Relaxed structures: P63/mmc Ti2AlN(0001) on Pm-3m TbZn(111)

3 cells of Ti2AlN(0001) on 1 of TbZn(111), with [01-10] along [10-1]; the film is strained by −2.7% and −2.7% in the plane and +1.6% along its normal. The learned potential PET-MAD placed the film on the substrate, for up to three pairs of terminations. DFT then relaxed up to 6 Å on each side of the interface, with the rest of the substrate held and the rest of the film rigid, and the same atoms of each slab alone.

The slab of Pm-3m TbZn(111) alone (6 Tb and 6 Zn atoms), relaxed in r2SCAN+rVV10:
12
Lattice="5.0151 0 0 -2.5076 4.3432 0 0 0 24" pbc="T T F"
Tb 2.504 4.341 6.59
Zn -0.001 2.892 7.478
Tb 2.51 1.445 8.529
Zn 0.002 0.001 9.553
Tb -0.001 2.894 10.604
Zn 2.508 1.448 11.614
Tb -2.502 4.339 12.617
Zn 0.001 2.895 13.649
Tb 2.508 1.447 14.62
Zn 5.009 0.004 15.834
Tb -0.007 2.9 16.678
Zn 2.505 1.45 17.416

The strained slab of P63/mmc Ti2AlN(0001) alone (6 Al, 6 N and 12 Ti atoms), relaxed in r2SCAN+rVV10:
24
Lattice="5.0151 0 0 -2.5076 4.3432 0 0 0 25.6" pbc="T T F"
Ti -0.825 1.446 7.06
Ti 1.683 2.894 7.06
Ti -0.825 4.342 7.06
N 0.844 1.442 8.226
N -1.663 2.889 8.226
N 0.844 4.337 8.226
Ti 2.514 1.439 9.414
Ti 0.006 2.887 9.414
Ti -2.501 4.334 9.414
Al -0.828 1.445 11.68
Al 1.68 2.892 11.68
Al -0.828 4.34 11.68
Ti 2.517 1.442 13.91
Ti 0.009 2.89 13.91
Ti -2.499 4.338 13.91
N 0.845 1.442 15.101
N -1.662 2.889 15.101
N 0.845 4.337 15.101
Ti -0.824 1.44 16.292
Ti 1.683 2.888 16.292
Ti -0.824 4.336 16.292
Al 2.524 1.437 18.539
Al 0.016 2.885 18.539
Al -2.491 4.333 18.539

The interface (6 Al, 6 N, 6 Tb, 12 Ti and 6 Zn atoms), relaxed in r2SCAN+rVV10:
36
Lattice="5.0151 0 0 -2.5076 4.3432 0 0 0 38.4" pbc="T T F"
Zn 0 2.895 7.032
Tb 2.508 1.445 7.682
Zn 2.506 4.341 8.61
Tb -0.001 2.893 9.781
Zn 2.509 1.449 10.771
Tb 0 0 11.803
Zn -0.005 2.904 12.909
Tb 2.506 1.438 14.034
Zn 2.506 4.33 14.634
Tb -0.012 2.887 16.085
Tb 4.978 0.007 17.417
Zn 2.47 1.461 17.629
Ti 4.109 1.468 19.916
Ti 1.585 2.896 19.906
Ti -0.898 4.339 19.911
N 3.275 0.011 21.1
N 0.763 1.443 21.101
N 3.258 2.904 21.102
Ti 4.938 0.002 22.286
Ti 2.431 1.452 22.285
Ti -0.076 2.9 22.291
Al 1.596 0.007 24.551
Al 4.104 1.455 24.551
Al 1.596 2.903 24.551
Ti 4.94 0.004 26.781
Ti 2.433 1.452 26.781
Ti -0.075 2.9 26.781
N 3.269 0.004 27.972
N 0.761 1.452 27.972
N 3.269 2.9 27.972
Ti 1.599 0.003 29.163
Ti 4.107 1.45 29.163
Ti 1.599 2.898 29.163
Al 2.44 1.447 31.411
Al -0.068 2.895 31.411
Al 2.44 4.343 31.411

The slab of Pm-3m TbZn(111) alone (6 Tb and 6 Zn atoms), relaxed in r2SCAN+rVV10:
12
Lattice="5.0151 0 0 -2.5076 4.3432 0 0 0 24" pbc="T T F"
Zn 0 2.895 6.579
Tb 2.508 1.445 7.23
Zn 2.506 4.341 8.157
Tb -0.001 2.893 9.329
Zn 2.509 1.449 10.319
Tb 0 0 11.35
Zn 0.004 2.894 12.363
Tb 2.516 1.444 13.353
Zn 0.004 0 14.392
Tb -0.008 2.902 15.373
Zn 2.482 1.465 16.453
Tb 4.987 0.019 17.347

The interface (6 Al, 6 N, 6 Tb, 12 Ti and 6 Zn atoms), relaxed in r2SCAN+rVV10:
36
Lattice="5.0151 0 0 -2.5076 4.3432 0 0 0 38.4" pbc="T T F"
Tb 2.504 4.341 6.97
Zn -0.001 2.892 7.859
Tb 2.51 1.445 8.91
Zn 0.002 0.001 9.934
Tb -0.001 2.894 10.985
Zn 2.508 1.448 11.995
Tb 0.002 0 13.025
Zn 0.005 2.894 14.036
Tb 2.507 1.451 14.975
Zn -0.002 0.006 16.083
Tb 0.001 2.899 17.176
Zn 2.506 1.449 17.93
Al 1.637 0.021 19.918
Al 4.182 1.424 19.915
Al 1.698 2.929 19.917
Ti 5.008 0.008 22.155
Ti 2.501 1.457 22.202
Ti -0.006 2.903 22.181
N 3.341 0.01 23.369
N 0.829 1.46 23.37
N -1.675 2.91 23.369
Ti 1.666 0.013 24.564
Ti -0.837 1.461 24.564
Ti 1.669 2.913 24.564
Al -0.003 0.014 26.815
Al 2.505 1.462 26.815
Al -0.003 2.909 26.815
Ti 1.668 0.014 29.053
Ti -0.84 1.462 29.053
Ti 1.668 2.91 29.053
N 3.338 0.014 30.243
N 0.83 1.462 30.243
N -1.677 2.91 30.243
Ti -0.007 0.011 31.436
Ti 2.501 1.459 31.436
Ti -0.007 2.907 31.436

The strained slab of P63/mmc Ti2AlN(0001) alone (6 Al, 6 N and 12 Ti atoms), relaxed in r2SCAN+rVV10:
24
Lattice="5.0151 0 0 -2.5076 4.3432 0 0 0 25.6" pbc="T T F"
Al 1.671 0.016 7.028
Al -0.836 1.464 7.028
Al 1.671 2.911 7.028
Ti -0.003 0.012 9.281
Ti 2.505 1.46 9.281
Ti -0.003 2.908 9.281
N 3.34 0.011 10.486
N 0.833 1.458 10.486
N -1.675 2.906 10.486
Ti 1.668 0.009 11.672
Ti -0.84 1.457 11.672
Ti 1.668 2.905 11.672
Al -0.004 0.01 13.92
Al 2.504 1.458 13.92
Al -0.004 2.906 13.92
Ti 1.667 0.01 16.158
Ti -0.84 1.458 16.158
Ti 1.667 2.906 16.158
N 3.337 0.01 17.349
N 0.83 1.458 17.349
N -1.678 2.906 17.349
Ti 5.008 0.008 18.541
Ti 2.5 1.455 18.541
Ti -0.007 2.903 18.541
